Relaxed point defects in LiInMgBeTe4 (I-4)

Each is one defect in a periodic cell, named by the atoms that it adds and removes. Nearby atoms may have rearranged, and its site needn't be the most stable one. Unless it was free, the lattice is the bulk crystal's, which may come from another functional.

Te in place of one In atom (Be6In5Li6Mg6Te25, charge +3), relaxed in r2SCAN+rVV10:
48
Lattice="3.1245 -9.3736 -6.1075 3.1245 9.3736 -6.1075 9.3736 -3.1245 6.1075" pbc="T T T"
Mg 6.282 -3.21 -9.369
Te 8.485 -1.607 -8.237
Te 4.528 -4.687 -7.795
Te 4.573 1.386 -7.749
Li 9.603 -3.141 -6.162
In 6.083 6.111 -6.196
In 6.284 -6.058 -6.149
Te 6.274 -0.152 -6.08
Te 4.817 -7.866 -4.602
Te 4.745 4.299 -4.575
Te 13.97 -4.549 -4.54
Te 7.76 -4.315 -4.544
Te 11.168 -1.713 -4.404
Te 7.689 1.686 -4.44
Te 4.669 -1.697 -4.347
Be 6.314 -8.937 -3.111
Mg 3.209 -6.198 -3.116
Mg 9.395 -6.103 -3.106
Be 12.53 -3.278 -3.067
Be 12.462 3.105 -3.072
Be 6.329 -3.04 -3.036
Mg 9.392 -0.129 -2.954
Be 6.151 3.042 -3.027
Mg 2.967 0.125 -2.922
Mg 9.476 6.143 -2.911
Te 4.873 -4.492 -1.688
Te 11.115 1.609 -1.661
Te 7.681 4.402 -1.68
Te 11.121 -10.797 -1.612
Te 7.701 -7.744 -1.599
Te 11.116 -4.562 -1.581
Te 1.293 -1.672 -1.615
Te 7.555 -1.618 -1.495
Te 4.819 1.65 -1.547
Li 12.472 -12.462 0.01
In 9.408 -9.32 -0.009
Li 12.478 -6.266 -0.028
Li 6.179 -6.19 -0.042
In 9.344 -3.141 0.04
Li 12.391 -0.119 -0.047
In 9.383 2.995 0.025
Li 6.175 0.056 0.124
Te 7.872 -4.91 1.617
Te 10.763 -1.36 1.646
Te 10.854 -7.618 1.666
Te 7.858 1.392 1.693
Te 4.241 -1.658 1.95
Be 9.354 0.046 3.073

Li in place of one Te atom (Be6In6Li7Mg6Te23, charge +1), relaxed in r2SCAN+rVV10:
48
Lattice="3.1245 -9.3736 -6.1075 3.1245 9.3736 -6.1075 9.3736 -3.1245 6.1075" pbc="T T T"
Li 7.512 -0.444 -10.991
Mg 6.177 -3.24 -9.073
Be 9.786 -0.289 -8.773
Te 4.717 1.602 -7.913
Te 7.911 -1.345 -7.822
Te 4.486 -4.802 -7.613
Li 3.164 -2.987 -6.153
Li 3.211 3.118 -6.177
Li 9.307 -3.087 -6.099
In 6.25 0.167 -6.052
In 6.294 6.072 -6.107
Li 9.4 3.173 -5.993
In 5.675 -6.537 -5.562
Te 7.576 -4.504 -4.551
Te 14.065 -4.468 -4.475
Te 11.066 -1.673 -4.502
Te 4.815 -1.618 -4.461
Te 4.78 4.491 -4.412
Te 7.692 1.838 -4.346
Mg 3.404 -6.202 -3.345
Mg 9.366 -6.071 -3.126
Be 6.339 -3.025 -3.072
Be 12.577 -3.009 -3.083
Mg 9.424 0.067 -3.032
Mg 3.252 0.182 -2.984
Be 6.179 3.163 -2.865
Te 4.98 -4.575 -1.669
Te 11.168 -4.463 -1.673
Te 11.123 -10.773 -1.631
Te 7.696 -7.825 -1.589
Te 1.552 -1.601 -1.551
Te 7.675 -1.573 -1.601
Te 11.181 1.752 -1.603
Te 7.687 4.69 -1.6
Te 4.687 1.87 -1.36
Li 11.523 5.374 -1.011
Li 6.278 0.156 -0.076
In 9.458 -3.013 -0.002
In 9.357 3.126 0.039
In 9.458 -9.296 0.059
Te 4.53 -1.277 1.516
Te 10.928 -7.521 1.635
Te 8.001 -4.747 1.685
Te 10.896 -1.291 1.651
Te 7.901 1.446 1.67
Mg 6.211 -2.982 2.974
Be 9.461 -6.165 3.102
Be 9.42 0.09 3.081

Li in place of one Te atom (Be6In6Li7Mg6Te23, charge +3), relaxed in r2SCAN+rVV10:
48
Lattice="3.1245 -9.3736 -6.1075 3.1245 9.3736 -6.1075 9.3736 -3.1245 6.1075" pbc="T T T"
Li 6.424 0.236 -9.462
Mg 6.247 -3.227 -9.339
Be 9.796 -0.385 -8.737
Mg 5.674 3.816 -8.58
Te 4.506 -4.764 -7.782
Te 7.905 -1.465 -7.8
Te 4.595 1.415 -7.783
In 6.642 -5.861 -6.495
Li 3.216 -3.024 -6.184
Li 9.393 -3.125 -6.091
In 6.328 0.07 -5.964
Te 4.877 4.462 -4.567
Te 13.91 -4.551 -4.489
Te 4.819 -1.713 -4.504
Te 11.062 -1.723 -4.503
Te 7.859 1.795 -4.475
Te 7.735 -4.52 -4.408
Mg 9.454 -6.304 -3.074
Be 6.246 -3.056 -3.069
Be 12.437 -3.135 -3.087
Mg 3.152 0.041 -3.113
Be 6.362 3.149 -3.111
Mg 9.445 0.003 -3.03
Te 11.112 -4.573 -1.652
Te 1.526 -1.67 -1.656
Te 7.655 -1.637 -1.663
Te 4.981 1.645 -1.714
Te 11.211 1.708 -1.675
Te 7.659 4.651 -1.665
Te 11.157 -10.748 -1.635
Te 7.666 -7.897 -1.591
Te 4.934 -4.555 -1.619
Li 11.926 5.722 -0.602
In 9.346 3.061 -0.12
Li 6.321 -6.193 0.001
In 9.377 -3.104 -0.03
Li 6.36 0.048 -0.036
Li 12.499 -0.015 -0.039
In 9.435 -9.359 0.054
In 3.23 -3.083 0.055
Te 10.836 -7.451 1.507
Te 7.907 -4.774 1.643
Te 10.882 -1.381 1.574
Te 4.634 -1.239 1.584
Te 7.989 1.375 1.602
Be 9.394 -6.142 2.998
Mg 6.275 -3.016 3.023
Be 9.448 -0.032 2.98

Li in place of one Te atom (Be6In6Li7Mg6Te23, charge -1), relaxed in r2SCAN+rVV10:
48
Lattice="3.1245 -9.3736 -6.1075 3.1245 9.3736 -6.1075 9.3736 -3.1245 6.1075" pbc="T T T"
Mg 6.279 -3.029 -9.167
Be 9.228 -0.027 -8.943
Te 4.354 -4.519 -7.896
Te 4.806 1.526 -7.922
Te 7.994 -1.573 -7.525
Li 3.234 3.088 -6.247
In 6.185 -0.02 -6.051
In 6.284 6.11 -6.135
In 5.437 -6.359 -6.034
Li 9.356 3.191 -6.032
Li 9.339 -3.253 -5.89
Te 7.425 -4.651 -4.568
Te 13.999 -4.396 -4.518
Te 4.747 4.499 -4.453
Te 4.685 -1.716 -4.443
Te 11.069 -1.679 -4.438
Te 7.66 1.759 -4.421
Mg 4.374 -7.407 -3.145
Mg 9.208 -6.172 -3.082
Be 6.202 -3.172 -3.075
Mg 3.113 0.13 -3.067
Be 12.557 -3.044 -3.027
Mg 9.359 0.027 -3.024
Be 6.188 3.118 -2.973
Te 4.834 -4.706 -1.732
Te 11.046 -4.505 -1.665
Te 7.548 -1.64 -1.653
Te 11.059 -10.627 -1.643
Te 7.581 -7.92 -1.555
Te 11.118 1.734 -1.611
Te 7.614 4.646 -1.608
Te 1.439 -1.522 -1.476
Te 4.656 1.815 -1.517
Li 6.113 0.037 -0.066
Li 12.415 -12.22 -0.019
Li 12.321 -6.207 0.043
In 9.343 -3.028 -0.018
In 9.372 3.191 0.008
In 9.419 -9.143 0.167
Li 2.794 0.393 0.624
Te 7.776 1.48 1.539
Te 10.805 -1.255 1.585
Te 7.942 -4.775 1.678
Te 4.492 -1.398 1.701
Te 10.961 -7.636 1.888
Be 9.293 0.19 2.97
Be 9.421 -6.171 3.083
Mg 6.276 -3.059 3.14

Li in place of one Te atom (Be6In6Li7Mg6Te23, charge -2, atomic moments summing to 0.6 μB), relaxed in r2SCAN+rVV10:
48
Lattice="3.1245 -9.3736 -6.1075 3.1245 9.3736 -6.1075 9.3736 -3.1245 6.1075" pbc="T T T"
Mg 6.296 -3.059 -9.155
Be 9.259 -0.032 -8.957
Te 4.36 -4.534 -7.867
Te 4.817 1.523 -7.937
Te 8.007 -1.566 -7.528
Li 3.259 3.109 -6.254
In 6.184 -0.028 -6.057
Li 9.285 3.219 -6.064
In 5.488 -6.291 -5.919
Li 9.451 -3.18 -5.949
Te 7.585 -4.591 -4.655
Te 13.977 -4.423 -4.487
Te 4.693 -1.733 -4.441
Te 11.091 -1.65 -4.414
Te 7.632 1.757 -4.404
Te 4.734 4.497 -4.439
Mg 4.445 -7.465 -3.242
Mg 9.198 -6.184 -3.07
Be 6.24 -3.266 -3.136
Mg 3.066 0.109 -3.072
Be 12.552 -3.05 -3.001
Mg 9.332 0.021 -3.01
Be 6.124 3.108 -2.963
Te 4.863 -4.901 -1.966
Te 7.505 -1.673 -1.666
Te 11.096 -10.628 -1.572
Te 11.034 -4.508 -1.642
Te 11.097 1.745 -1.609
Te 7.621 4.618 -1.617
Te 7.552 -7.884 -1.521
Te 1.345 -1.437 -1.488
Te 4.621 1.775 -1.496
In 3.251 -3.276 -0.126
In 9.31 -3.026 -0.009
Li 6.095 0.014 -0.042
In 9.351 3.172 0.036
Li 12.413 -12.236 0.065
Li 12.315 -6.209 0.057
In 9.426 -9.091 0.173
Li 2.82 0.355 0.583
Te 10.801 -1.245 1.555
Te 7.767 1.452 1.567
Te 7.861 -4.75 1.663
Te 4.529 -1.329 1.782
Te 10.914 -7.562 1.924
Be 9.303 0.17 2.999
Be 9.365 -6.097 3.095
Mg 6.263 -3.01 3.171

Mg in place of one Te atom (Be6In6Li6Mg7Te23, charge +2), relaxed in r2SCAN+rVV10:
48
Lattice="3.1245 -9.3736 -6.1075 3.1245 9.3736 -6.1075 9.3736 -3.1245 6.1075" pbc="T T T"
Mg 7.008 0.502 -9.862
Mg 6.194 -3.358 -9.006
Be 9.872 -0.374 -8.796
Te 4.829 1.496 -7.98
Te 7.948 -1.382 -7.803
Te 4.475 -4.953 -7.562
Li 3.209 3.087 -6.19
Li 9.288 -3.268 -5.977
Li 9.33 3.088 -6.035
In 6.195 6.187 -6.045
In 6.307 0.094 -5.938
In 5.666 -6.759 -5.604
Te 7.452 -4.679 -4.523
Te 4.784 -1.699 -4.494
Te 11.065 -1.722 -4.535
Te 14.098 -4.538 -4.419
Te 4.765 4.447 -4.414
Te 7.686 1.822 -4.295
Mg 9.384 -6.146 -3.155
Mg 3.068 -5.734 -3.071
Be 6.291 -3.092 -3.076
Be 12.545 -3.074 -3.134
Mg 9.427 0.009 -3.04
Mg 3.194 0.089 -3.019
Be 6.126 3.125 -2.834
Te 11.048 -10.78 -1.754
Te 11.159 -4.491 -1.712
Te 1.482 -1.693 -1.682
Te 7.667 -1.633 -1.667
Te 11.21 1.678 -1.674
Te 7.648 -7.85 -1.637
Te 4.94 -4.517 -1.557
Te 7.645 4.639 -1.584
Te 4.67 1.726 -1.371
Li 12.075 5.915 -0.514
Li 12.555 -6.147 -0.138
Li 6.344 0.093 -0.071
In 9.425 3.1 -0.084
In 9.4 -9.361 -0.032
In 9.416 -3.067 -0.035
Te 10.791 -7.455 1.448
Te 4.606 -1.342 1.527
Te 7.929 -4.817 1.57
Te 10.892 -1.358 1.594
Te 7.988 1.457 1.624
Be 9.369 -6.178 3.005
Mg 6.217 -3.141 2.966
Be 9.434 0.036 3.025

Mg in place of one Te atom (Be6In6Li6Mg7Te23, charge +4), loosely relaxed in r2SCAN+rVV10:
48
Lattice="3.1245 -9.3736 -6.1075 3.1245 9.3736 -6.1075 9.3736 -3.1245 6.1075" pbc="T T T"
Mg 6.305 0.089 -9.4
Mg 6.227 -3.358 -9.324
Be 9.819 -0.369 -8.705
Mg 5.63 3.9 -8.495
Te 7.891 -1.475 -7.787
Te 4.494 -4.81 -7.73
Te 4.594 1.407 -7.747
In 6.639 -5.918 -6.466
Li 3.192 -3.06 -6.168
Li 9.421 -3.249 -6.012
In 6.307 0.032 -5.837
Te 4.895 4.441 -4.594
Te 13.857 -4.641 -4.465
Te 4.767 -1.76 -4.462
Te 11.068 -1.754 -4.513
Te 7.874 1.785 -4.463
Te 7.699 -4.549 -4.376
Be 12.381 -3.167 -3.062
Mg 3.126 0.035 -3.073
Be 6.354 3.127 -3.115
Mg 9.439 -6.307 -3.05
Be 6.23 -3.07 -3.036
Mg 9.442 -0.047 -3.044
Te 7.649 -1.643 -1.654
Te 4.991 1.631 -1.714
Te 11.209 1.686 -1.717
Te 7.653 4.658 -1.697
Te 11.151 -10.747 -1.615
Te 7.656 -7.887 -1.55
Te 11.096 -4.589 -1.614
Te 4.924 -4.547 -1.579
Te 1.48 -1.655 -1.615
Li 11.806 5.668 -0.637
In 9.26 2.95 -0.225
Li 6.312 -6.181 0.019
In 9.363 -3.101 -0.017
Li 6.371 0.048 -0.032
Li 12.438 0.043 0.001
In 9.434 -9.356 0.067
In 3.227 -3.046 0.068
Te 10.824 -7.461 1.532
Te 10.885 -1.394 1.581
Te 4.607 -1.195 1.592
Te 7.986 1.368 1.636
Te 7.898 -4.764 1.653
Be 9.389 -6.124 2.995
Mg 6.273 -2.98 3
Be 9.461 -0.051 2.996

Mg in place of one Te atom (Be6In6Li6Mg7Te23, charge -2), loosely relaxed in r2SCAN+rVV10:
48
Lattice="3.1245 -9.3736 -6.1075 3.1245 9.3736 -6.1075 9.3736 -3.1245 6.1075" pbc="T T T"
Mg 6.218 -3.206 -9.274
Mg 5.907 2.898 -9.195
Be 9.614 -0.554 -8.942
Te 4.512 -4.822 -7.86
Te 7.923 -1.644 -7.698
Te 4.311 1.311 -7.532
In 5.996 -6.72 -6.245
In 6.281 -0.013 -6.057
Li 9.447 -3.164 -5.966
Li 3.087 -8.787 -5.822
Te 7.56 -4.61 -4.692
Te 4.867 4.507 -4.574
Te 13.99 -4.438 -4.48
Te 4.788 -1.791 -4.522
Te 7.879 1.717 -4.546
Te 11.172 -1.697 -4.449
Mg 5.106 -7.805 -3.849
Mg 9.201 -6.288 -3.267
Be 6.381 3.124 -3.178
Be 6.256 -3.249 -3.143
Mg 3.144 0.008 -3.111
Be 12.4 -3.234 -3.006
Mg 9.474 -0.056 -3.042
Te 7.327 -7.959 -1.982
Te 4.982 1.672 -1.863
Te 10.982 -4.779 -1.675
Te 4.89 -4.706 -1.679
Te 7.623 -1.723 -1.705
Te 7.662 4.643 -1.684
Te 11.008 -10.66 -1.597
Te 11.138 1.77 -1.606
Te 1.359 -1.328 -1.361
In 3.14 -3.156 -0.176
Li 6.241 0.03 -0.159
Li 6.367 -6.272 -0.072
In 9.364 -3.165 -0.058
Li 12.498 -6.365 -0.038
Li 12.429 0.051 0.036
In 9.368 3.2 0.005
In 9.38 -8.727 0.16
Te 4.648 -1.461 1.498
Te 7.87 1.387 1.518
Te 7.94 -4.87 1.639
Te 10.778 -1.395 1.586
Te 11.121 -7.262 2.108
Be 9.295 0.002 3.018
Mg 6.356 -3.065 3.075
Be 9.445 -5.993 3.248

Mg in place of one Te atom (Be6In6Li6Mg7Te23, charge -1, atomic moments summing to 0.4 μB), loosely relaxed in r2SCAN+rVV10:
48
Lattice="3.1245 -9.3736 -6.1075 3.1245 9.3736 -6.1075 9.3736 -3.1245 6.1075" pbc="T T T"
Mg 6.282 -3.079 -9.24
Mg 6.095 3.014 -9.174
Be 9.48 -0.175 -8.924
Te 4.459 -4.678 -7.956
Te 8.001 -1.575 -7.631
Te 4.419 1.386 -7.637
In 5.553 -6.933 -6.59
In 6.269 -0.029 -6.077
Li 9.234 -3.371 -5.941
Li 3.478 -8.918 -5.81
Te 7.338 -4.938 -4.601
Te 14.039 -4.368 -4.524
Te 4.775 -1.829 -4.542
Te 11.043 -1.79 -4.456
Te 7.805 1.736 -4.535
Te 4.843 4.55 -4.521
Mg 5.615 -7.239 -3.764
Mg 3.169 -0.001 -3.155
Mg 9.269 -6.316 -3.143
Be 6.197 -3.306 -3.135
Be 6.331 3.135 -3.14
Be 12.467 -3.194 -3.024
Mg 9.391 -0.024 -3.043
Te 4.919 1.689 -1.828
Te 11.03 -4.694 -1.676
Te 7.586 -1.765 -1.743
Te 7.644 4.644 -1.654
Te 11.198 -10.761 -1.58
Te 4.778 -4.65 -1.628
Te 11.116 1.72 -1.621
Te 7.688 -8.017 -1.53
Te 1.392 -1.495 -1.532
Li 6.194 -0.002 -0.19
Li 12.473 -6.337 -0.062
In 9.353 -3.137 -0.058
Li 6.306 -6.219 -0.032
In 3.171 -3.045 -0.003
Li 12.483 0.052 0.022
In 9.404 3.223 -0.001
In 9.493 -9.327 0.157
Te 7.837 1.41 1.462
Te 10.778 -1.366 1.575
Te 4.623 -1.292 1.641
Te 7.892 -4.807 1.652
Te 10.872 -7.5 1.791
Be 9.288 0.102 2.948
Be 9.366 -6.112 3.138
Mg 6.286 -3.017 3.1

Be in place of one Te atom (Be7In6Li6Mg6Te23, charge +2), relaxed in r2SCAN+rVV10:
48
Lattice="3.1245 -9.3736 -6.1075 3.1245 9.3736 -6.1075 9.3736 -3.1245 6.1075" pbc="T T T"
Mg 6.111 -3.375 -9.093
Mg 5.783 3.557 -8.952
Be 9.568 -0.643 -8.632
Te 4.516 1.457 -7.791
Te 7.766 -1.622 -7.637
Te 4.538 -5.04 -7.507
Li 3.189 -3.117 -6.213
In 5.999 6.257 -6.232
Li 9.334 -3.198 -6.075
Li 15.551 -3.102 -6.059
In 12.448 -0.027 -6.112
In 6.22 0.094 -6.021
In 6.249 -6.619 -5.843
Te 7.617 -4.478 -4.495
Te 4.728 -1.694 -4.519
Te 10.996 -1.744 -4.501
Te 7.803 1.784 -4.523
Te 4.777 4.48 -4.502
Te 13.998 -4.566 -4.406
Be 6.882 -8.374 -4.247
Mg 9.426 -6.064 -3.174
Be 12.494 -3.131 -3.102
Be 6.214 -3.036 -3.115
Mg 3.147 0.093 -3.094
Be 6.322 3.139 -3.106
Mg 9.366 0.012 -3.034
Mg 9.384 6.232 -3.038
Te 7.439 -7.933 -1.847
Te 4.757 -4.482 -1.703
Te 1.275 -1.52 -1.721
Te 4.929 1.71 -1.711
Te 11.12 1.71 -1.664
Te 11.052 -10.816 -1.634
Te 11.125 -4.533 -1.629
Te 7.591 -1.629 -1.647
Te 7.63 4.623 -1.641
Li 6.129 -6.173 -0.141
Li 6.343 0.123 -0.068
In 9.363 -3.058 -0.039
Li 12.45 -0.017 -0.039
In 9.386 3.155 -0.015
Te 10.662 -7.434 1.449
Te 7.794 -4.792 1.49
Te 4.428 -1.336 1.56
Te 10.792 -1.341 1.619
Te 7.934 1.437 1.679
Be 9.209 -6.125 2.978
Be 9.382 0.008 3.103

Be in place of one Te atom (Be7In6Li6Mg6Te23, charge +4), loosely relaxed in r2SCAN+rVV10:
48
Lattice="3.1245 -9.3736 -6.1075 3.1245 9.3736 -6.1075 9.3736 -3.1245 6.1075" pbc="T T T"
Li 6.276 0.012 -12.14
Mg 6.236 -3.164 -9.27
Mg 5.79 3.575 -8.859
Be 10.195 -0.898 -8.263
Te 7.823 -1.029 -8.125
Te 4.379 1.508 -7.827
Te 5.153 -5.476 -7.724
Li 9.089 -3.034 -6.242
In 6.131 0.23 -6.079
Li 9.195 3.071 -6.099
In 12.591 -0.068 -6.045
In 6.109 -6.84 -5.103
Te 4.83 -1.785 -4.659
Te 10.913 -1.731 -4.608
Te 4.766 4.596 -4.648
Te 7.666 -4.578 -4.495
Te 13.938 -4.488 -4.455
Te 7.577 1.812 -4.341
Be 6.087 -8.852 -3.561
Mg 3.046 -0.08 -3.322
Be 12.39 -3.109 -3.158
Mg 9.469 -6.203 -3.119
Be 6.245 -3.105 -3.133
Mg 9.353 0.042 -3.064
Be 6.148 3.356 -3.1
Te 4.287 2.108 -1.802
Te 7.592 -7.934 -1.699
Te 4.856 -4.551 -1.686
Te 11.07 -4.517 -1.681
Te 1.357 -1.553 -1.693
Te 7.512 -1.572 -1.715
Te 11.086 1.765 -1.73
Te 11.175 -10.834 -1.628
Te 7.548 4.721 -1.623
Li 12.521 -6.184 -0.181
In 9.214 -3.113 -0.143
In 3.098 -3.037 -0.116
Li 12.383 0.075 -0.095
In 9.376 3.201 -0.063
Li 6.425 0.158 0.058
Te 10.78 -7.447 1.448
Te 10.786 -1.459 1.408
Te 7.813 -4.856 1.5
Te 4.557 -1.23 1.6
Te 8.104 1.434 1.719
Be 9.296 -6.119 2.97
Be 9.528 -0.171 2.986
Mg 6.332 -3.173 3.073

Be in place of one Te atom (Be7In6Li6Mg6Te23, charge -2), loosely relaxed in r2SCAN+rVV10:
48
Lattice="3.1245 -9.3736 -6.1075 3.1245 9.3736 -6.1075 9.3736 -3.1245 6.1075" pbc="T T T"
Mg 6.217 2.831 -9.438
Mg 6.27 -3.134 -9.156
Be 9.321 -0.027 -9.227
Te 4.553 -4.807 -7.801
Te 8.022 -1.53 -7.707
Te 4.431 1.449 -7.661
In 6.268 -0.022 -6.152
Li 3.105 3.166 -6.066
In 5.882 -6.753 -6.039
Li 9.314 -3.225 -6.023
Li 3.393 -8.861 -5.759
Te 7.524 -4.688 -4.593
Te 14.049 -4.405 -4.473
Te 4.777 -1.763 -4.525
Te 11.055 -1.741 -4.464
Te 7.786 1.731 -4.543
Te 4.848 4.547 -4.514
Be 5.076 -7.868 -4.035
Mg 9.247 -6.264 -3.127
Be 6.222 -3.232 -3.127
Mg 3.171 0.027 -3.078
Be 6.312 3.114 -3.121
Be 12.49 -3.149 -3.013
Mg 9.384 -0.008 -3.046
Te 7.576 -7.973 -1.678
Te 4.768 -4.661 -1.75
Te 11.061 -4.66 -1.666
Te 7.608 -1.72 -1.688
Te 4.912 1.706 -1.742
Te 11.138 -10.763 -1.556
Te 11.112 1.718 -1.606
Te 7.663 4.615 -1.641
Te 1.383 -1.511 -1.516
Li 6.258 -6.205 -0.097
In 3.199 -3.109 -0.062
Li 6.22 0.02 -0.101
Li 12.497 -6.336 -0.044
In 9.376 -3.128 -0.036
In 9.407 3.211 0.043
In 9.364 -9.235 0.052
Te 7.905 -4.842 1.63
Te 4.636 -1.386 1.613
Te 10.79 -1.374 1.621
Te 7.883 1.419 1.571
Te 10.851 -7.564 1.753
Be 9.394 -6.14 3.124
Mg 6.293 -3.06 3.088
Be 9.335 0.07 3.051

Be in place of one Te atom (Be7In6Li6Mg6Te23, charge -4), loosely relaxed in r2SCAN+rVV10:
48
Lattice="3.1245 -9.3736 -6.1075 3.1245 9.3736 -6.1075 9.3736 -3.1245 6.1075" pbc="T T T"
Be 8.919 -0.363 -9.585
Mg 6.196 -3.265 -9.148
Te 4.492 -4.854 -7.71
Te 7.943 -1.668 -7.725
Te 4.488 1.43 -7.723
In 6.272 -0.042 -6.178
Li 3.155 3.128 -6.12
Li 9.528 -3.07 -6.025
In 5.926 -6.557 -5.762
Li 3.549 -9.102 -5.498
Te 7.731 -4.418 -4.602
Te 11.24 -1.572 -4.567
Te 7.814 1.694 -4.559
Te 4.786 -1.717 -4.483
Te 4.869 4.513 -4.54
Te 13.971 -4.528 -4.446
Be 5.048 -7.895 -4.051
Mg 3.225 -6.452 -3.362
Mg 9.084 -6.325 -3.076
Be 6.314 -3.134 -3.101
Be 12.449 -3.117 -3.075
Mg 9.49 -0.045 -3.104
Be 6.322 3.065 -3.116
Mg 3.172 0.049 -2.99
Te 6.818 -7.779 -2.334
Te 11.018 -4.66 -1.696
Te 4.874 -4.59 -1.717
Te 4.89 1.761 -1.677
Te 7.655 -1.61 -1.628
Te 11.106 1.725 -1.57
Te 7.689 4.558 -1.636
Te 11.254 -10.921 -1.462
Te 1.363 -1.457 -1.423
In 9.38 -8.722 -0.384
Li 6.294 -6.262 -0.139
In 3.217 -3.111 -0.112
Li 12.442 -6.305 0.033
In 9.385 -3.132 -0.024
Li 6.143 0.033 -0.029
In 9.319 3.088 0.107
Te 7.935 -4.887 1.618
Te 10.851 -1.384 1.601
Te 4.632 -1.505 1.672
Te 7.826 1.322 1.706
Te 10.937 -7.504 1.937
Be 9.354 -0.093 3.14
Be 9.463 -6.112 3.186
Mg 6.393 -3.102 3.165

Be in place of one Te atom (Be7In6Li6Mg6Te23, charge +1, atomic moments summing to 0.5 μB), loosely relaxed in r2SCAN+rVV10:
48
Lattice="3.1245 -9.3736 -6.1075 3.1245 9.3736 -6.1075 9.3736 -3.1245 6.1075" pbc="T T T"
Li 6.278 0.062 -12.107
Mg 6.128 -3.333 -9.099
Mg 5.888 3.49 -8.959
Be 9.238 -0.443 -8.842
Te 4.529 1.436 -7.792
Te 7.802 -1.712 -7.557
Te 4.545 -5.009 -7.545
Li 3.178 -3.11 -6.212
In 6.1 6.298 -6.182
Li 9.406 -3.234 -6.03
In 6.226 0.03 -6.045
In 6.248 -6.599 -5.865
Te 7.635 -4.484 -4.488
Te 4.719 -1.705 -4.492
Te 11.033 -1.716 -4.507
Te 7.781 1.775 -4.548
Te 4.78 4.499 -4.524
Te 14.003 -4.551 -4.437
Be 6.451 -8.394 -4.23
Mg 9.339 -6.158 -3.12
Be 12.491 -3.138 -3.114
Be 6.235 -3.045 -3.105
Mg 9.367 0.019 -3.061
Mg 3.147 0.099 -3.076
Be 6.308 3.145 -3.13
Te 7.466 -7.966 -1.807
Te 11.101 -4.553 -1.66
Te 4.815 -4.499 -1.671
Te 1.311 -1.535 -1.681
Te 4.933 1.729 -1.721
Te 11.12 1.71 -1.67
Te 7.65 4.618 -1.67
Te 11.091 -10.831 -1.612
Te 7.596 -1.608 -1.637
In 9.32 -9.353 -0.062
Li 6.203 -6.21 -0.124
Li 12.474 -0.006 -0.058
In 9.373 -3.061 -0.049
Li 6.271 0.119 -0.033
In 9.377 3.148 -0.019
Te 10.72 -7.475 1.492
Te 7.833 -4.795 1.523
Te 4.456 -1.308 1.58
Te 10.811 -1.335 1.604
Te 7.927 1.43 1.672
Be 9.266 -6.131 2.999
Mg 6.247 -3.087 3.037
Be 9.384 0.004 3.096

Be in place of one Te atom (Be7In6Li6Mg6Te23, charge +3, atomic moments summing to 0.6 μB), loosely relaxed in r2SCAN+rVV10:
48
Lattice="3.1245 -9.3736 -6.1075 3.1245 9.3736 -6.1075 9.3736 -3.1245 6.1075" pbc="T T T"
Li 6.234 0.004 -12.186
Mg 6.131 -3.241 -9.121
Mg 5.813 3.554 -8.932
Be 10.14 -0.82 -8.381
Te 7.805 -1.012 -8.187
Te 4.386 1.533 -7.8
Te 4.745 -5.187 -7.561
Li 9.104 -3.05 -6.233
Li 9.263 3.137 -6.196
In 12.524 -0.049 -6.061
In 6.185 0.222 -6.095
In 6.123 6.239 -6.143
In 6.121 -6.846 -5.48
Te 4.834 -1.746 -4.655
Te 10.909 -1.734 -4.583
Te 7.61 -4.587 -4.545
Te 4.727 4.514 -4.479
Te 13.957 -4.503 -4.436
Te 7.683 1.848 -4.448
Be 6.112 -8.748 -3.743
Mg 9.458 -6.142 -3.182
Mg 3.162 -0.033 -3.173
Be 6.248 -3.084 -3.145
Be 12.417 -3.098 -3.134
Mg 9.349 0.064 -3.073
Mg 9.414 6.19 -3.064
Be 6.196 3.195 -3.004
Te 7.585 -7.9 -1.788
Te 4.815 -4.512 -1.696
Te 11.101 -4.524 -1.667
Te 1.366 -1.584 -1.683
Te 7.58 -1.61 -1.709
Te 11.091 1.759 -1.702
Te 11.088 -10.838 -1.638
Te 4.748 1.722 -1.648
Te 7.57 4.689 -1.615
Li 12.606 -6.28 -0.217
In 9.333 -3.051 -0.064
Li 6.375 0.139 -0.032
Li 12.378 0.068 -0.026
In 9.37 3.198 -0.031
Te 10.748 -7.437 1.43
Te 7.843 -4.827 1.487
Te 4.541 -1.273 1.55
Te 10.819 -1.397 1.597
Te 8.019 1.419 1.66
Be 9.287 -6.122 2.985
Be 9.433 -0.038 3.099

Be in place of one Te atom (Be7In6Li6Mg6Te23, charge -1, atomic moments summing to 0.4 μB), loosely relaxed in r2SCAN+rVV10:
48
Lattice="3.1245 -9.3736 -6.1075 3.1245 9.3736 -6.1075 9.3736 -3.1245 6.1075" pbc="T T T"
Mg 6.271 -3.103 -9.181
Mg 6.33 2.932 -9.225
Be 9.246 0.001 -9.086
Te 4.504 -4.752 -7.844
Te 7.994 -1.534 -7.655
Te 4.491 1.435 -7.706
In 5.853 -6.614 -6.173
In 6.242 -0.039 -6.094
Li 3.129 3.144 -6.102
Li 9.303 -3.26 -6.009
Li 3.434 -9.02 -5.894
Te 7.497 -4.709 -4.564
Te 14.044 -4.408 -4.51
Te 4.751 -1.779 -4.501
Te 11.038 -1.757 -4.471
Te 7.741 1.73 -4.506
Te 4.818 4.537 -4.506
Be 5.225 -7.784 -4.147
Mg 9.275 -6.27 -3.124
Be 6.227 -3.209 -3.108
Mg 3.151 0.023 -3.084
Be 6.277 3.127 -3.092
Be 12.501 -3.146 -3.048
Mg 9.372 -0.01 -3.047
Te 4.826 -4.615 -1.65
Te 11.071 -4.637 -1.682
Te 7.601 -1.707 -1.675
Te 4.862 1.713 -1.713
Te 7.655 4.623 -1.653
Te 11.161 -10.786 -1.594
Te 7.613 -7.955 -1.615
Te 1.39 -1.567 -1.563
Te 11.123 1.692 -1.63
Li 6.189 0.019 -0.084
In 9.39 -9.327 0.044
Li 12.469 -6.31 -0.043
Li 6.267 -6.232 -0.02
In 3.164 -3.091 -0.013
In 9.374 -3.13 -0.043
In 9.414 3.203 -0.006
Te 7.884 1.423 1.54
Te 7.926 -4.846 1.638
Te 10.807 -1.373 1.598
Te 10.886 -7.646 1.721
Te 4.555 -1.321 1.652
Be 9.334 0.067 3.001
Be 9.405 -6.197 3.093
Mg 6.269 -3.053 3.054
